Relaxed structures: Cmcm HfSi2(010) on P63/mmc V2AlC(0001)

8 cells of HfSi2(010) on 15 of V2AlC(0001), with [10-1] along [7-5-20]; the film is strained by +2.5% and −1.1% in the plane and −0.5% along its normal. The learned potential PET-MAD placed the film on the substrate, for up to three pairs of terminations. DFT then relaxed up to 6 Å on each side of the interface, with the rest of the substrate held and the rest of the film rigid, and the same atoms of each slab alone.

The interface (30 Al, 30 C, 32 Hf, 64 Si and 60 V atoms), relaxed in r2SCAN+rVV10:
216
Lattice="-2.8797 9.9757 0 -10.0791 -2.4939 0 0 0 38.4" pbc="T T F"
Al -10.078 -0.827 6.635
Al -7.198 -0.827 6.635
Al -4.318 -0.827 6.635
Al -8.638 1.667 6.635
Al -5.758 1.667 6.635
Al -2.878 1.667 6.635
Al -10.078 4.161 6.635
Al -7.198 4.161 6.635
Al -4.318 4.161 6.635
Al -1.438 4.161 6.635
Al -11.517 6.655 6.635
Al -8.638 6.655 6.635
Al -5.758 6.655 6.635
Al -2.878 6.655 6.635
Al -4.318 9.149 6.635
V -8.638 -1.661 8.839
V -10.078 0.833 8.839
V -7.199 0.833 8.839
V -4.319 0.833 8.839
V -1.439 0.833 8.839
V -11.518 3.327 8.839
V -8.638 3.327 8.839
V -5.759 3.327 8.839
V -2.879 3.327 8.839
V -10.078 5.821 8.839
V -7.199 5.821 8.839
V -4.319 5.821 8.839
V -8.638 8.315 8.839
V -5.759 8.315 8.839
V -2.879 8.315 8.839
C -8.639 0.004 9.963
C -5.759 0.003 9.963
C -2.88 0.004 9.963
C 0 0.004 9.963
C -10.079 2.497 9.963
C -7.199 2.497 9.963
C -4.319 2.497 9.963
C -1.44 2.497 9.963
C -11.519 4.991 9.963
C -8.639 4.991 9.963
C -5.759 4.991 9.963
C -2.88 4.991 9.963
C -10.079 7.485 9.963
C -7.199 7.485 9.963
C -4.319 7.485 9.963
V -10.079 -0.829 11.095
V -7.199 -0.829 11.095
V -4.319 -0.829 11.095
V -8.639 1.665 11.095
V -5.759 1.665 11.095
V -2.879 1.665 11.095
V -10.079 4.159 11.095
V -7.199 4.159 11.095
V -4.319 4.159 11.095
V -1.44 4.159 11.095
V -11.518 6.653 11.095
V -8.639 6.653 11.095
V -5.759 6.653 11.095
V -2.879 6.653 11.095
V -4.319 9.147 11.095
Al -8.639 -1.663 13.243
Al -10.079 0.831 13.243
Al -7.199 0.831 13.243
Al -4.32 0.831 13.243
Al -1.44 0.831 13.243
Al -11.519 3.325 13.243
Al -8.639 3.325 13.243
Al -5.759 3.325 13.243
Al -2.88 3.325 13.243
Al -10.079 5.819 13.243
Al -7.199 5.819 13.243
Al -4.32 5.819 13.243
Al -8.639 8.313 13.243
Al -5.759 8.313 13.243
Al -2.88 8.313 13.243
V -10.101 -0.827 15.352
V -7.204 -0.81 15.372
V -4.292 -0.847 15.373
V -8.677 1.685 15.359
V -5.78 1.657 15.372
V -2.897 1.653 15.398
V -4.286 4.135 15.414
V -10.096 4.17 15.445
V -7.213 4.174 15.351
V -1.46 4.165 15.445
V -11.483 6.633 15.414
V -8.639 6.671 15.398
V -5.719 6.656 15.396
V -4.304 9.107 15.396
V -2.831 6.622 15.466
C -8.675 0.033 16.433
C -7.246 2.509 16.433
C -5.807 0.027 16.46
C -2.875 -0.027 16.516
C -10.087 2.499 16.534
C -4.343 2.452 16.52
C -1.453 2.488 16.501
C -8.641 5.003 16.501
C -5.745 4.969 16.469
C -4.259 7.447 16.546
C -12.935 7.479 16.469
C -10.055 7.523 16.52
C -7.174 7.491 16.516
C -11.48 4.997 16.608
C -2.868 4.95 16.608
V -8.653 -1.61 17.537
V -1.418 0.803 17.548
V -5.812 3.312 17.537
V -7.164 5.815 17.548
V -4.384 0.742 17.607
V -10.084 0.816 17.624
V -7.293 0.886 17.641
V -8.628 3.338 17.624
V -8.594 8.414 17.607
V -2.929 3.206 17.748
V -4.317 5.767 17.68
V -10 5.921 17.748
V -5.683 8.269 17.671
V -2.833 8.337 17.68
V -11.483 3.305 17.811
Si -8.864 -0.211 19.632
Si -7.129 2.794 19.633
Si -5.865 6.434 19.609
Si -4.185 9.344 19.609
Si -1.608 1.883 19.738
Si -9.863 2.369 19.694
Si -4.739 3.767 19.692
Si -8.195 5.438 19.737
Si -3.027 6.736 19.673
Si -11.392 7.208 19.692
Si -6.365 0.349 19.787
Si -2.246 4.36 19.827
Si -10.658 4.753 19.827
Si -6.677 8.843 19.761
Si -4.019 1.404 19.917
Si -8.985 7.766 19.917
Hf -10.718 0.829 21.821
Hf -8.957 3.879 21.821
Hf -3.977 5.266 21.814
Hf -12.309 5.799 21.814
Hf -7.561 -1.084 21.913
Hf -2.546 0.257 21.91
Hf -5.722 2.101 21.913
Hf -7.255 7.064 21.91
Si -10.086 -1.671 22.584
Si -5.051 -0.409 22.649
Si -8.23 1.426 22.595
Si -3.215 2.755 22.617
Si -11.512 3.321 22.593
Si -6.476 4.582 22.584
Si -9.753 6.394 22.617
Si -4.733 7.72 22.575
Si -9.182 -0.107 24.18
Si -4.139 1.158 24.221
Si -7.378 3.018 24.18
Si -2.335 4.277 24.205
Si -10.632 4.871 24.205
Si -5.585 6.138 24.175
Si -8.832 7.992 24.221
Si -3.789 9.249 24.175
Hf -6.664 0.522 24.907
Hf -1.624 1.769 24.907
Hf -9.903 2.392 24.907
Hf -4.864 3.639 24.907
Hf -8.103 5.51 24.907
Hf -3.064 6.756 24.907
Hf -11.343 7.38 24.907
Hf -6.304 8.627 24.907
Si -10.082 -1.663 26.993
Si -7.564 -1.037 27.013
Si -5.042 -0.416 26.993
Si -2.525 0.21 27.013
Si -10.804 0.834 27.013
Si -8.282 1.455 26.993
Si -5.765 2.081 27.013
Si -3.242 2.702 26.993
Si -11.521 3.325 26.993
Si -9.004 3.951 27.013
Si -6.482 4.572 26.993
Si -3.965 5.198 27.013
Si -12.244 5.822 27.013
Si -9.722 6.442 26.993
Si -7.205 7.068 27.013
Si -4.682 7.689 26.993
Hf -9.186 -0.105 29.07
Hf -4.146 1.142 29.07
Hf -7.386 3.012 29.07
Hf -2.347 4.259 29.07
Hf -10.626 4.883 29.07
Hf -5.586 6.13 29.07
Hf -8.826 8 29.07
Hf -3.787 9.247 29.07
Si -6.667 0.518 29.897
Si -1.627 1.765 29.897
Si -9.906 2.389 29.897
Si -4.867 3.636 29.897
Si -8.107 5.506 29.897
Si -3.067 6.753 29.897
Si -11.346 7.377 29.897
Si -6.307 8.624 29.897
Si -7.569 -1.04 31.685
Si -2.529 0.207 31.685
Si -10.808 0.831 31.685
Si -5.769 2.078 31.685
Si -9.009 3.948 31.685
Si -3.969 5.195 31.685
Si -12.248 5.819 31.685
Si -7.209 7.066 31.685
Hf -10.089 -1.663 31.873
Hf -5.05 -0.416 31.873
Hf -8.29 1.454 31.873
Hf -3.25 2.701 31.873
Hf -11.529 3.325 31.873
Hf -6.49 4.572 31.873
Hf -9.729 6.442 31.873
Hf -4.69 7.689 31.873

The strained slab of Cmcm HfSi2(010) alone (32 Hf and 64 Si atoms), relaxed in r2SCAN+rVV10:
96
Lattice="-2.8797 9.9757 0 -10.0791 -2.4939 0 0 0 25.6" pbc="T T F"
Si -9.168 -0.113 6.698
Si -6.648 0.511 6.663
Si -4.128 1.133 6.698
Si -1.608 1.758 6.663
Si -9.887 2.381 6.663
Si -7.368 3.004 6.698
Si -4.848 3.628 6.663
Si -2.328 4.251 6.698
Si -10.607 4.874 6.698
Si -8.088 5.499 6.663
Si -5.568 6.121 6.698
Si -3.048 6.746 6.663
Si -11.327 7.369 6.663
Si -8.808 7.992 6.698
Si -6.288 8.616 6.663
Si -3.768 9.239 6.698
Hf -7.548 -1.048 8.892
Hf -2.509 0.199 8.892
Hf -10.788 0.822 8.892
Hf -5.748 2.069 8.892
Hf -8.988 3.939 8.892
Hf -3.948 5.186 8.892
Hf -12.228 5.81 8.892
Hf -7.188 7.057 8.892
Si -10.068 -1.672 9.462
Si -5.028 -0.425 9.462
Si -8.268 1.445 9.462
Si -3.228 2.692 9.462
Si -11.508 3.316 9.462
Si -6.468 4.563 9.462
Si -9.708 6.433 9.462
Si -4.668 7.68 9.462
Si -9.168 -0.113 11.099
Si -4.128 1.134 11.099
Si -7.368 3.004 11.099
Si -2.329 4.251 11.099
Si -10.608 4.874 11.099
Si -5.568 6.122 11.099
Si -8.808 7.992 11.099
Si -3.769 9.239 11.099
Hf -6.648 0.51 11.865
Hf -1.609 1.757 11.865
Hf -9.888 2.381 11.865
Hf -4.848 3.628 11.865
Hf -8.088 5.498 11.865
Hf -3.049 6.745 11.865
Hf -11.328 7.368 11.865
Hf -6.288 8.615 11.865
Si -10.066 -1.674 13.952
Si -7.549 -1.048 13.971
Si -5.027 -0.427 13.952
Si -2.51 0.199 13.971
Si -10.789 0.822 13.971
Si -8.266 1.443 13.952
Si -5.749 2.069 13.971
Si -3.227 2.69 13.952
Si -11.506 3.314 13.952
Si -8.989 3.939 13.971
Si -6.467 4.56 13.952
Si -3.949 5.186 13.971
Si -12.229 5.81 13.971
Si -9.706 6.431 13.952
Si -7.189 7.057 13.971
Si -4.667 7.678 13.952
Hf -9.171 -0.117 16.028
Hf -4.131 1.13 16.028
Hf -7.371 3.001 16.028
Hf -2.331 4.247 16.028
Hf -10.611 4.871 16.028
Hf -5.571 6.118 16.028
Hf -8.811 7.988 16.028
Hf -3.771 9.235 16.028
Si -6.651 0.507 16.856
Si -1.612 1.754 16.856
Si -9.891 2.377 16.856
Si -4.852 3.624 16.856
Si -8.091 5.495 16.856
Si -3.052 6.742 16.856
Si -11.331 7.365 16.856
Si -6.291 8.612 16.856
Si -7.553 -1.051 18.643
Si -2.514 0.196 18.643
Si -10.793 0.819 18.643
Si -5.754 2.066 18.643
Si -8.993 3.937 18.643
Si -3.954 5.184 18.643
Si -12.233 5.807 18.643
Si -7.194 7.054 18.643
Hf -10.074 -1.675 18.832
Hf -5.035 -0.428 18.832
Hf -8.274 1.443 18.832
Hf -3.235 2.689 18.832
Hf -11.514 3.313 18.832
Hf -6.474 4.56 18.832
Hf -9.714 6.43 18.832
Hf -4.675 7.677 18.832

The interface (30 Al, 30 C, 32 Hf, 64 Si and 60 V atoms), relaxed in r2SCAN+rVV10:
216
Lattice="-2.8797 9.9757 0 -10.0791 -2.4939 0 0 0 40.32" pbc="T T F"
Al -10.078 -0.827 7.241
Al -7.198 -0.827 7.241
Al -4.318 -0.827 7.241
Al -8.638 1.667 7.241
Al -5.758 1.667 7.241
Al -2.878 1.667 7.241
Al -10.078 4.161 7.241
Al -7.198 4.161 7.241
Al -4.318 4.161 7.241
Al -1.438 4.161 7.241
Al -11.517 6.655 7.241
Al -8.638 6.655 7.241
Al -5.758 6.655 7.241
Al -2.878 6.655 7.241
Al -4.318 9.149 7.241
V -8.638 -1.661 9.445
V -10.078 0.833 9.445
V -7.199 0.833 9.445
V -4.319 0.833 9.445
V -1.439 0.833 9.445
V -11.518 3.327 9.445
V -8.638 3.327 9.445
V -5.759 3.327 9.445
V -2.879 3.327 9.445
V -10.078 5.821 9.445
V -7.199 5.821 9.445
V -4.319 5.821 9.445
V -8.638 8.315 9.445
V -5.759 8.315 9.445
V -2.879 8.315 9.445
C -8.639 0.004 10.569
C -5.759 0.003 10.569
C -2.88 0.004 10.569
C 0 0.004 10.569
C -10.079 2.497 10.569
C -7.199 2.497 10.569
C -4.319 2.497 10.569
C -1.44 2.497 10.569
C -11.519 4.991 10.569
C -8.639 4.991 10.569
C -5.759 4.991 10.569
C -2.88 4.991 10.569
C -10.079 7.485 10.569
C -7.199 7.485 10.569
C -4.319 7.485 10.569
V -10.079 -0.829 11.701
V -7.199 -0.829 11.701
V -4.319 -0.829 11.701
V -8.639 1.665 11.701
V -5.759 1.665 11.701
V -2.879 1.665 11.701
V -10.079 4.159 11.701
V -7.199 4.159 11.701
V -4.319 4.159 11.701
V -1.44 4.159 11.701
V -11.518 6.653 11.701
V -8.639 6.653 11.701
V -5.759 6.653 11.701
V -2.879 6.653 11.701
V -4.319 9.147 11.701
Al -8.639 -1.663 13.85
Al -10.079 0.831 13.85
Al -7.199 0.831 13.85
Al -4.32 0.831 13.85
Al -1.44 0.831 13.85
Al -11.519 3.325 13.85
Al -8.639 3.325 13.85
Al -5.759 3.325 13.85
Al -2.88 3.325 13.85
Al -10.079 5.819 13.85
Al -7.199 5.819 13.85
Al -4.32 5.819 13.85
Al -8.639 8.313 13.85
Al -5.759 8.313 13.85
Al -2.88 8.313 13.85
V -10.12 -0.846 15.994
V -7.223 -0.83 15.992
V -4.35 -0.817 15.983
V -8.662 1.656 16.042
V -5.81 1.692 16.009
V -2.907 1.682 15.983
V -10.033 4.13 16.048
V -1.419 4.149 16.023
V -7.204 4.18 16.042
V -4.333 4.176 15.992
V -11.489 6.617 15.989
V -8.622 6.636 16.023
V -2.836 6.641 15.989
V -5.767 6.693 15.994
V -4.329 9.15 15.965
C -8.684 -0.041 17.099
C -5.811 0.034 17.104
C -2.937 0.033 17.062
C -7.221 2.506 17.146
C -4.375 2.522 17.104
C -1.482 2.467 17.148
C -11.45 4.948 17.137
C -5.747 5.047 17.099
C -2.874 4.974 17.124
C -10.064 7.484 17.124
C -7.197 7.532 17.148
C -4.309 7.528 17.087
C -2.915 9.943 17.087
C -10.06 2.45 17.207
C -8.592 4.994 17.207
V -8.697 -1.738 18.174
V -1.516 0.75 18.246
V -4.414 0.886 18.198
V -2.932 3.314 18.209
V -4.283 5.907 18.174
V -2.811 8.273 18.179
V -8.655 8.364 18.209
V -5.727 8.419 18.246
V -10.106 0.731 18.32
V -7.291 0.796 18.286
V -11.49 3.263 18.299
V -5.775 3.422 18.286
V -10.011 5.825 18.299
V -7.126 5.893 18.32
V -8.616 3.312 18.357
Si -8.55 -0.536 20.183
Si -3.251 0.214 20.161
Si -6.788 2.256 20.179
Si -1.729 3.862 20.163
Si -10.251 4.255 20.174
Si -5.251 5.177 20.183
Si -8.53 7.048 20.163
Si -3.844 8.869 20.177
Hf -2.773 6.238 20.94
Hf -11.109 6.763 20.94
Hf -6.009 -0.202 20.973
Hf -0.966 1.412 21.013
Hf -9.342 1.828 21.044
Hf -4.269 2.81 20.974
Hf -7.695 4.682 21.044
Hf -6.026 7.612 21.013
Si -9.652 -2.281 23.089
Si -7.109 -1.72 23.069
Si -2.072 -0.467 23.055
Si -7.751 0.775 23.087
Si -5.235 1.359 23.106
Si -2.719 2.031 23.094
Si -11.102 2.707 23.078
Si -5.987 3.83 23.087
Si -3.505 4.521 23.069
Si -11.848 5.177 23.091
Si -9.336 5.766 23.078
Si -4.291 7.004 23.089
Si -7.439 8.82 23.093
Si -10.284 0.264 23.163
Si -8.542 3.268 23.176
Si -6.811 6.279 23.163
Hf -8.724 -0.783 25.216
Hf -3.685 0.464 25.216
Hf -6.925 2.334 25.216
Hf -1.885 3.581 25.216
Hf -10.164 4.205 25.216
Hf -5.125 5.452 25.216
Hf -8.364 7.322 25.216
Hf -3.325 8.569 25.216
Si -6.204 -0.159 25.951
Si -1.165 1.088 25.951
Si -9.444 1.711 25.951
Si -4.404 2.958 25.951
Si -7.644 4.828 25.951
Si -2.604 6.075 25.951
Si -10.884 6.699 25.951
Si -5.844 7.946 25.951
Si -7.1 -1.72 27.516
Si -2.061 -0.473 27.516
Si -10.34 0.15 27.516
Si -5.3 1.397 27.516
Si -8.54 3.268 27.516
Si -3.5 4.515 27.516
Si -11.78 5.138 27.516
Si -6.74 6.385 27.516
Hf -9.62 -2.342 28.253
Hf -4.581 -1.095 28.253
Hf -7.821 0.775 28.253
Hf -2.781 2.022 28.253
Hf -11.06 2.646 28.253
Hf -6.021 3.893 28.253
Hf -9.261 5.763 28.253
Hf -4.221 7.01 28.253
Si -6.201 -0.159 30.346
Si -1.161 1.087 30.346
Si -9.44 1.711 30.346
Si -4.401 2.958 30.346
Si -7.641 4.828 30.346
Si -2.601 6.075 30.346
Si -10.88 6.699 30.346
Si -5.841 7.946 30.346
Si -8.721 -0.782 30.376
Si -3.681 0.465 30.376
Si -6.921 2.335 30.376
Si -1.882 3.582 30.376
Si -10.161 4.206 30.376
Si -5.121 5.453 30.376
Si -8.361 7.323 30.376
Si -3.321 8.57 30.376
Hf -7.103 -1.72 32.425
Hf -2.064 -0.473 32.425
Hf -10.343 0.151 32.425
Hf -5.304 1.398 32.425
Hf -8.543 3.268 32.425
Hf -3.504 4.515 32.425
Hf -11.783 5.138 32.425
Hf -6.743 6.386 32.425
Si -9.623 -2.343 33.112
Si -4.584 -1.096 33.112
Si -7.823 0.775 33.112
Si -2.784 2.022 33.112
Si -11.063 2.645 33.112
Si -6.023 3.892 33.112
Si -9.263 5.763 33.112
Si -4.224 7.009 33.112

The strained slab of Cmcm HfSi2(010) alone (32 Hf and 64 Si atoms), relaxed in r2SCAN+rVV10:
96
Lattice="-2.8797 9.9757 0 -10.0791 -2.4939 0 0 0 25.92" pbc="T T F"
Si -8.78 -0.755 6.652
Si -3.74 0.492 6.652
Si -6.98 2.363 6.651
Si -1.94 3.61 6.651
Si -10.22 4.233 6.652
Si -5.18 5.48 6.652
Si -8.42 7.351 6.651
Si -3.38 8.598 6.651
Hf -6.26 -0.131 7.249
Hf -1.221 1.116 7.249
Hf -9.5 1.739 7.249
Hf -4.46 2.986 7.249
Hf -7.7 4.857 7.249
Hf -2.66 6.104 7.249
Hf -10.94 6.727 7.249
Hf -5.9 7.974 7.249
Si -9.679 -2.313 9.325
Si -7.16 -1.69 9.346
Si -4.64 -1.066 9.325
Si -2.12 -0.443 9.346
Si -10.4 0.181 9.346
Si -7.88 0.804 9.325
Si -5.36 1.428 9.346
Si -2.84 2.051 9.325
Si -11.119 2.675 9.325
Si -8.6 3.298 9.347
Si -6.08 3.922 9.325
Si -3.56 4.545 9.346
Si -11.839 5.169 9.346
Si -9.319 5.792 9.325
Si -6.8 6.416 9.346
Si -4.28 7.039 9.325
Hf -8.78 -0.754 11.443
Hf -3.74 0.493 11.443
Hf -6.98 2.363 11.443
Hf -1.94 3.61 11.443
Hf -10.22 4.234 11.443
Hf -5.18 5.481 11.443
Hf -8.42 7.351 11.443
Hf -3.38 8.598 11.443
Si -6.259 -0.131 12.177
Si -1.22 1.117 12.177
Si -9.499 1.74 12.177
Si -4.459 2.987 12.177
Si -7.699 4.857 12.177
Si -2.66 6.104 12.177
Si -10.939 6.728 12.177
Si -5.899 7.975 12.177
Si -7.155 -1.691 13.743
Si -2.116 -0.444 13.743
Si -10.395 0.179 13.743
Si -5.356 1.426 13.743
Si -8.595 3.297 13.743
Si -3.556 4.544 13.743
Si -11.835 5.167 13.743
Si -6.795 6.414 13.743
Hf -9.676 -2.313 14.48
Hf -4.636 -1.066 14.48
Hf -7.876 0.804 14.48
Hf -2.836 2.051 14.48
Hf -11.115 2.675 14.48
Hf -6.076 3.921 14.48
Hf -9.316 5.792 14.48
Hf -4.276 7.039 14.48
Si -8.776 -0.753 16.602
Si -6.256 -0.131 16.573
Si -3.737 0.494 16.602
Si -1.216 1.116 16.573
Si -9.496 1.74 16.573
Si -6.976 2.364 16.602
Si -4.456 2.987 16.573
Si -1.937 3.611 16.602
Si -10.216 4.235 16.602
Si -7.696 4.857 16.573
Si -5.176 5.482 16.602
Si -2.656 6.104 16.573
Si -10.935 6.728 16.573
Si -8.416 7.352 16.602
Si -5.896 7.975 16.573
Si -3.377 8.599 16.602
Hf -7.159 -1.691 18.652
Hf -2.119 -0.444 18.652
Hf -10.398 0.18 18.652
Hf -5.359 1.427 18.652
Hf -8.598 3.297 18.652
Hf -3.559 4.544 18.652
Hf -11.838 5.167 18.652
Hf -6.799 6.414 18.652
Si -9.678 -2.314 19.338
Si -4.639 -1.067 19.338
Si -7.878 0.804 19.338
Si -2.839 2.051 19.338
Si -11.118 2.674 19.338
Si -6.079 3.921 19.338
Si -9.318 5.792 19.338
Si -4.279 7.038 19.338

The interface (30 Al, 30 C, 32 Hf, 64 Si and 60 V atoms), relaxed in r2SCAN+rVV10:
216
Lattice="-2.8797 9.9757 0 -10.0791 -2.4939 0 0 0 40.32" pbc="T T F"
Al -10.078 -0.827 7.371
Al -7.198 -0.827 7.371
Al -4.318 -0.827 7.371
Al -8.638 1.667 7.371
Al -5.758 1.667 7.371
Al -2.878 1.667 7.371
Al -10.078 4.161 7.371
Al -7.198 4.161 7.371
Al -4.318 4.161 7.371
Al -1.438 4.161 7.371
Al -11.517 6.655 7.371
Al -8.638 6.655 7.371
Al -5.758 6.655 7.371
Al -2.878 6.655 7.371
Al -4.318 9.149 7.371
V -8.638 -1.661 9.575
V -10.078 0.833 9.575
V -7.199 0.833 9.575
V -4.319 0.833 9.575
V -1.439 0.833 9.575
V -11.518 3.327 9.575
V -8.638 3.327 9.575
V -5.759 3.327 9.575
V -2.879 3.327 9.575
V -10.078 5.821 9.575
V -7.199 5.821 9.575
V -4.319 5.821 9.575
V -8.638 8.315 9.575
V -5.759 8.315 9.575
V -2.879 8.315 9.575
C -8.639 0.004 10.699
C -5.759 0.003 10.699
C -2.88 0.004 10.699
C 0 0.004 10.699
C -10.079 2.497 10.699
C -7.199 2.497 10.699
C -4.319 2.497 10.699
C -1.44 2.497 10.699
C -11.519 4.991 10.699
C -8.639 4.991 10.699
C -5.759 4.991 10.699
C -2.88 4.991 10.699
C -10.079 7.485 10.699
C -7.199 7.485 10.699
C -4.319 7.485 10.699
V -10.079 -0.829 11.831
V -7.199 -0.829 11.831
V -4.319 -0.829 11.831
V -8.639 1.665 11.831
V -5.759 1.665 11.831
V -2.879 1.665 11.831
V -10.079 4.159 11.831
V -7.199 4.159 11.831
V -4.319 4.159 11.831
V -1.44 4.159 11.831
V -11.518 6.653 11.831
V -8.639 6.653 11.831
V -5.759 6.653 11.831
V -2.879 6.653 11.831
V -4.319 9.147 11.831
Al -8.639 -1.663 13.979
Al -10.079 0.831 13.979
Al -7.199 0.831 13.979
Al -4.32 0.831 13.979
Al -1.44 0.831 13.979
Al -11.519 3.325 13.979
Al -8.639 3.325 13.979
Al -5.759 3.325 13.979
Al -2.88 3.325 13.979
Al -10.079 5.819 13.979
Al -7.199 5.819 13.979
Al -4.32 5.819 13.979
Al -8.639 8.313 13.979
Al -5.759 8.313 13.979
Al -2.88 8.313 13.979
V -10.062 -0.841 16.077
V -7.22 -0.823 16.11
V -2.877 1.638 16.1
V -8.616 1.706 16.118
V -5.758 1.668 16.108
V -4.315 4.154 16.13
V -1.417 4.166 16.1
V -2.883 6.647 16.108
V -11.536 6.664 16.11
V -4.346 9.102 16.118
V -4.323 -0.882 16.151
V -10.036 4.185 16.152
V -7.2 4.196 16.219
V -8.621 6.64 16.182
V -5.793 6.632 16.219
C -8.633 0.026 17.207
C -5.778 -0.002 17.206
C -2.899 -0.043 17.241
C -10.052 2.532 17.241
C -4.277 2.461 17.228
C -1.418 2.481 17.179
C -11.525 5.005 17.208
C -2.829 4.966 17.228
C -10.14 7.517 17.215
C -2.899 9.957 17.206
C -7.184 2.536 17.29
C -4.349 7.447 17.29
C -8.646 5.012 17.391
C -5.762 4.99 17.366
C -7.224 7.476 17.391
V -4.33 0.783 18.341
V -1.461 0.806 18.274
V -10.068 0.86 18.275
V -7.172 0.886 18.333
V -11.483 3.358 18.341
V -2.913 8.262 18.334
V -8.756 -1.596 18.408
V -5.645 3.287 18.379
V -2.813 3.285 18.366
V -4.227 5.74 18.38
V -10.168 5.908 18.36
V -8.762 8.348 18.358
V -8.657 3.303 18.505
V -5.75 8.339 18.505
V -7.218 5.83 18.596
Si -0.632 2.025 20.181
Si -5.742 0.947 20.422
Si -4.129 4.039 20.427
Si -2.265 6.984 20.421
Si -10.316 7.61 20.57
Hf -8.289 0.194 20.788
Hf -3.155 1.511 20.782
Hf -6.702 3.413 20.837
Hf -1.454 4.463 20.781
Hf -9.718 5.016 20.829
Hf -4.877 6.578 20.837
Hf -7.769 8.385 20.828
Hf -2.88 9.568 20.788
Si -7.297 5.865 21.444
Si -9.07 2.612 21.506
Si -5.364 9.031 21.506
Si -4.937 2.375 22.616
Si -3.094 5.569 22.617
Si -6.608 -0.679 22.662
Si -11.364 6.051 22.663
Si -1.527 0.688 22.87
Si -10.006 0.965 22.868
Si -8.148 4.266 23.029
Si -6.337 7.403 23.028
Hf -5.586 4.878 23.649
Hf -9.097 -1.407 23.667
Hf -4.117 -0.06 23.679
Hf -7.44 1.756 23.682
Hf -2.447 3.067 23.666
Hf -10.654 3.582 23.679
Hf -8.89 6.786 23.654
Hf -3.809 8.046 23.682
Si -8.305 0.214 25.775
Si -5.783 0.835 25.755
Si -3.266 1.461 25.775
Si -0.743 2.082 25.755
Si -9.023 2.706 25.755
Si -6.506 3.332 25.775
Si -3.983 3.953 25.755
Si -1.466 4.579 25.775
Si -9.745 5.202 25.775
Si -7.223 5.823 25.755
Si -4.706 6.449 25.775
Si -2.183 7.07 25.755
Si -10.463 7.694 25.755
Si -7.945 8.319 25.775
Si -5.423 8.941 25.755
Si -2.906 9.566 25.775
Hf -6.689 -0.721 27.863
Hf -1.649 0.526 27.863
Hf -9.928 1.15 27.863
Hf -4.889 2.397 27.863
Hf -8.128 4.267 27.863
Hf -3.089 5.514 27.863
Hf -11.368 6.138 27.863
Hf -6.328 7.385 27.863
Si -9.208 -1.344 28.597
Si -4.168 -0.097 28.597
Si -7.408 1.774 28.597
Si -2.368 3.02 28.597
Si -10.648 3.644 28.597
Si -5.608 4.891 28.597
Si -8.848 6.761 28.597
Si -3.808 8.008 28.597
Si -8.305 0.215 30.196
Si -3.266 1.462 30.196
Si -6.505 3.332 30.196
Si -1.466 4.579 30.196
Si -9.745 5.202 30.196
Si -4.706 6.449 30.196
Si -7.945 8.32 30.196
Si -2.906 9.567 30.196
Hf -5.785 0.837 30.809
Hf -0.746 2.084 30.809
Hf -9.025 2.708 30.809
Hf -3.986 3.955 30.809
Hf -7.225 5.825 30.809
Hf -2.186 7.072 30.809
Hf -10.465 7.695 30.809
Hf -5.426 8.942 30.809
Si -9.205 -1.34 32.942
Si -4.166 -0.093 32.942
Si -7.406 1.777 32.942
Si -2.366 3.024 32.942
Si -10.645 3.648 32.942
Si -5.606 4.895 32.942
Si -8.845 6.765 32.942
Si -3.806 8.012 32.942
Si -6.677 -0.722 32.963
Si -1.637 0.525 32.963
Si -9.917 1.149 32.963
Si -4.877 2.395 32.963
Si -8.117 4.266 32.963
Si -3.077 5.513 32.963
Si -11.357 6.136 32.963
Si -6.317 7.383 32.963

The strained slab of Cmcm HfSi2(010) alone (32 Hf and 64 Si atoms), relaxed in r2SCAN+rVV10:
96
Lattice="-2.8797 9.9757 0 -10.0791 -2.4939 0 0 0 26.88" pbc="T T F"
Si -5.792 0.831 7.075
Si -0.752 2.078 7.093
Si -7.231 5.819 7.093
Si -2.192 7.065 7.075
Hf -8.311 0.208 7.784
Hf -3.273 1.453 7.784
Hf -6.511 3.324 7.784
Hf -1.471 4.573 7.784
Hf -9.752 5.194 7.784
Hf -4.711 6.443 7.784
Hf -7.951 8.314 7.784
Hf -2.911 9.559 7.784
Si -9.031 2.701 8.442
Si -5.431 8.936 8.442
Si -3.991 3.948 8.451
Si -10.47 7.689 8.451
Si -6.596 -0.563 9.76
Si -1.561 0.677 9.769
Si -10.022 0.985 9.769
Si -4.986 2.226 9.761
Si -8.04 4.417 9.769
Si -2.996 5.672 9.76
Si -11.465 5.966 9.761
Si -6.422 7.22 9.769
Hf -9.119 -1.404 10.701
Hf -4.077 -0.159 10.701
Hf -7.506 1.821 10.701
Hf -2.463 3.066 10.701
Hf -10.556 3.582 10.701
Hf -5.519 4.831 10.701
Hf -8.943 6.807 10.7
Hf -3.906 8.056 10.701
Si -8.312 0.209 12.807
Si -5.789 0.83 12.788
Si -3.272 1.456 12.807
Si -0.75 2.077 12.788
Si -9.029 2.7 12.788
Si -6.512 3.326 12.807
Si -3.99 3.947 12.788
Si -1.472 4.573 12.807
Si -9.752 5.197 12.807
Si -7.229 5.818 12.788
Si -4.712 6.444 12.807
Si -2.19 7.065 12.788
Si -10.469 7.688 12.788
Si -7.952 8.314 12.807
Si -5.429 8.935 12.788
Si -2.912 9.561 12.807
Hf -6.695 -0.726 14.895
Hf -1.655 0.521 14.895
Hf -9.935 1.144 14.895
Hf -4.895 2.391 14.895
Hf -8.135 4.262 14.895
Hf -3.095 5.509 14.895
Hf -11.374 6.132 14.895
Hf -6.335 7.379 14.895
Si -9.214 -1.349 15.63
Si -4.175 -0.103 15.63
Si -7.414 1.768 15.63
Si -2.375 3.015 15.63
Si -10.654 3.638 15.63
Si -5.614 4.885 15.63
Si -8.854 6.756 15.63
Si -3.815 8.003 15.63
Si -8.312 0.209 17.229
Si -3.272 1.456 17.229
Si -6.512 3.326 17.229
Si -1.472 4.574 17.229
Si -9.752 5.197 17.229
Si -4.712 6.444 17.229
Si -7.952 8.314 17.229
Si -2.912 9.561 17.229
Hf -5.792 0.832 17.841
Hf -0.752 2.079 17.841
Hf -9.032 2.702 17.841
Hf -3.992 3.949 17.841
Hf -7.232 5.819 17.841
Hf -2.192 7.066 17.841
Hf -10.472 7.69 17.841
Hf -5.432 8.937 17.841
Si -9.212 -1.346 19.974
Si -6.683 -0.728 19.995
Si -4.172 -0.099 19.974
Si -1.644 0.519 19.995
Si -9.923 1.143 19.995
Si -7.412 1.772 19.974
Si -4.884 2.39 19.995
Si -2.373 3.019 19.974
Si -10.652 3.642 19.974
Si -8.123 4.26 19.995
Si -5.612 4.889 19.974
Si -3.084 5.507 19.995
Si -11.363 6.131 19.995
Si -8.852 6.759 19.974
Si -6.324 7.378 19.995
Si -3.812 8.007 19.974
